Relaxed structures: C2/m NbSb2(10-1) on I4/mmm NbGa3(101)

1 cell of NbSb2(10-1) on 2 of NbGa3(101), with [010] along [010]; the film is strained by +3.3% and +0.3% in the plane and −0.6% along its normal. The learned potential PET-MAD placed the film on the substrate, for up to three pairs of terminations. DFT then relaxed up to 6 Å on each side of the interface, with the rest of the substrate held and the rest of the film rigid, and the same atoms of each slab alone.

The interface (24 Ga, 14 Nb and 12 Sb atoms), relaxed in r2SCAN+rVV10:
50
Lattice="3.7789 0 0 0 9.476 0 0 0 38.4" pbc="T T F"
Ga 1.894 3.712 6.784
Ga 0.005 8.45 6.784
Ga 0.001 2.054 7.433
Ga 1.891 6.792 7.433
Nb 1.891 0.205 8.394
Nb 0.002 4.943 8.394
Ga 1.891 2.938 9.324
Ga 0.001 7.676 9.324
Ga 0.002 0.954 10.115
Ga 1.891 5.692 10.115
Ga 0 3.715 11.008
Ga 1.889 8.453 11.008
Nb 1.89 1.724 11.878
Nb 0 6.462 11.878
Ga 1.89 4.47 12.744
Ga 0 9.208 12.744
Ga 0 2.478 13.611
Ga 1.89 7.216 13.611
Ga 1.89 0.493 14.499
Ga 0.001 5.216 14.519
Nb 1.89 3.235 15.319
Nb 0.001 7.961 15.323
Ga 1.891 5.937 16.215
Ga 0 1.22 16.25
Ga 1.89 8.691 17.071
Ga 0.001 3.743 17.202
Ga 0.002 6.647 17.927
Ga 1.889 2.007 18.026
Nb 1.891 4.73 18.764
Nb 0.001 9.381 18.764
Ga 1.892 7.397 19.562
Ga 1.907 1.386 20.446
Sb 0.004 4.316 20.845
Sb 0.004 8.205 21.421
Nb 1.894 6.126 22.101
Nb 1.896 3.058 22.658
Sb 0.007 0.949 23.218
Sb 0.005 4.899 23.994
Sb 1.896 7.582 24.658
Sb 1.896 2.048 25.382
Nb 0.007 9.415 25.95
Nb 0.006 6.353 26.583
Sb 1.897 4.294 27.156
Sb 1.896 8.143 27.851
Sb 0.007 1.459 28.464
Sb 0.007 5.4 29.471
Nb 1.896 3.184 29.774
Nb 1.896 0.165 30.257
Sb 0.005 7.759 31.169
Sb 0.006 1.973 31.673

The slab of I4/mmm NbGa3(101) alone (24 Ga and 8 Nb atoms), relaxed in r2SCAN+rVV10:
32
Lattice="3.7789 0 0 0 9.476 0 0 0 25.92" pbc="T T F"
Ga 1.894 3.712 6.507
Ga 0.005 8.45 6.507
Ga 0.001 2.054 7.157
Ga 1.891 6.792 7.157
Nb 1.891 0.205 8.118
Nb 0.002 4.943 8.118
Ga 1.891 2.938 9.048
Ga 0.001 7.676 9.048
Ga 0.002 0.954 9.839
Ga 1.891 5.692 9.839
Ga 0 3.715 10.732
Ga 1.889 8.453 10.732
Nb 1.89 1.724 11.602
Nb 0 6.462 11.602
Ga 1.89 4.47 12.468
Ga 0 9.208 12.468
Ga 0 2.478 13.334
Ga 1.89 7.216 13.334
Ga 1.89 0.495 14.258
Ga 0 5.233 14.258
Nb 1.89 3.241 15.039
Nb 0 7.979 15.039
Ga 0 1.203 15.984
Ga 1.89 5.941 15.984
Ga 0 3.797 16.842
Ga 1.89 8.535 16.842
Ga 1.89 1.833 17.914
Ga 0 6.571 17.915
Nb 1.89 4.625 18.468
Nb 0 9.362 18.468
Ga 0.001 2.74 19.37
Ga 1.89 7.479 19.371

The strained slab of C2/m NbSb2(10-1) alone (6 Nb and 12 Sb atoms), relaxed in r2SCAN+rVV10:
18
Lattice="3.7789 0 0 0 9.476 0 0 0 24" pbc="T T F"
Sb 0.011 4.218 6.609
Sb 0.011 7.986 7.124
Nb 1.9 6.055 7.898
Nb 1.9 3.025 8.447
Sb 0.011 0.829 8.82
Sb 0.011 4.823 9.763
Sb 1.9 7.524 10.39
Sb 1.9 2.011 11.114
Nb 0.011 9.389 11.643
Nb 0.011 6.321 12.309
Sb 1.901 4.263 12.882
Sb 1.9 8.111 13.576
Sb 0.011 1.428 14.19
Sb 0.011 5.369 15.197
Nb 1.9 3.153 15.5
Nb 1.9 0.133 15.983
Sb 0.009 7.727 16.894
Sb 0.01 1.941 17.399

The interface (24 Ga, 14 Nb and 12 Sb atoms), relaxed in r2SCAN+rVV10:
50
Lattice="3.7789 0 0 0 9.476 0 0 0 38.4" pbc="T T F"
Ga 0.001 0.602 6.791
Ga 1.89 5.34 6.791
Nb 0.002 3.519 7.73
Nb 1.891 8.257 7.73
Ga 1.892 1.581 8.289
Ga 0.003 6.319 8.289
Ga 1.892 4.323 9.385
Ga 0.003 9.061 9.385
Ga 0 2.233 10.212
Ga 1.89 6.971 10.212
Nb 1.889 0.218 11.152
Nb 0 4.956 11.152
Ga 1.89 2.963 11.975
Ga 0 7.701 11.975
Ga 0 0.971 12.842
Ga 1.89 5.708 12.842
Ga 0 3.716 13.708
Ga 1.89 8.454 13.708
Nb 1.89 1.706 14.593
Nb 0 6.458 14.586
Ga 1.89 4.432 15.422
Ga 0.001 9.214 15.475
Ga 0.001 2.392 16.34
Ga 1.89 7.329 16.282
Ga 0.001 5.156 17.07
Ga 1.891 0.444 17.396
Nb 1.891 3.221 18.009
Nb 0.001 7.86 18.117
Ga 1.891 5.89 18.636
Ga 0.002 1.169 19.082
Ga 0.002 3.975 19.748
Ga 1.893 8.662 20.139
Sb 0.004 6.593 20.809
Sb 0.004 2.11 21.64
Nb 1.893 4.225 21.869
Nb 1.894 7.352 22.745
Sb 0.005 9.378 23.316
Sb 0.005 5.425 23.897
Sb 1.895 2.838 24.655
Sb 1.895 8.323 25.455
Nb 0.005 0.959 25.967
Nb 0.005 4.014 26.589
Sb 1.896 6.073 27.162
Sb 1.895 2.224 27.857
Sb 0.006 8.908 28.47
Sb 0.006 4.967 29.478
Nb 1.894 7.183 29.78
Nb 1.895 0.726 30.263
Sb 0.004 2.608 31.175
Sb 0.005 8.394 31.679

The slab of I4/mmm NbGa3(101) alone (24 Ga and 8 Nb atoms), relaxed in r2SCAN+rVV10:
32
Lattice="3.7789 0 0 0 9.476 0 0 0 25.92" pbc="T T F"
Ga 0.001 0.602 6.52
Ga 1.89 5.34 6.52
Nb 0.002 3.519 7.459
Nb 1.891 8.257 7.459
Ga 1.892 1.581 8.018
Ga 0.003 6.319 8.018
Ga 1.892 4.323 9.114
Ga 0.003 9.061 9.114
Ga 0 2.233 9.941
Ga 1.89 6.971 9.941
Nb 1.889 0.218 10.881
Nb 0 4.956 10.881
Ga 1.89 2.963 11.705
Ga 0 7.701 11.705
Ga 0 0.971 12.571
Ga 1.89 5.708 12.571
Ga 0 3.716 13.437
Ga 1.89 8.454 13.437
Nb 1.89 1.712 14.311
Nb 0 6.45 14.311
Ga 1.89 4.456 15.187
Ga 0 9.194 15.187
Ga 0 2.438 16.058
Ga 1.889 7.176 16.058
Ga 1.89 0.446 16.889
Ga 0 5.184 16.889
Nb 1.89 3.188 17.762
Nb 0 7.926 17.762
Ga 0.001 1.406 18.75
Ga 1.89 6.144 18.75
Ga 0 4.551 19.439
Ga 1.89 9.289 19.439
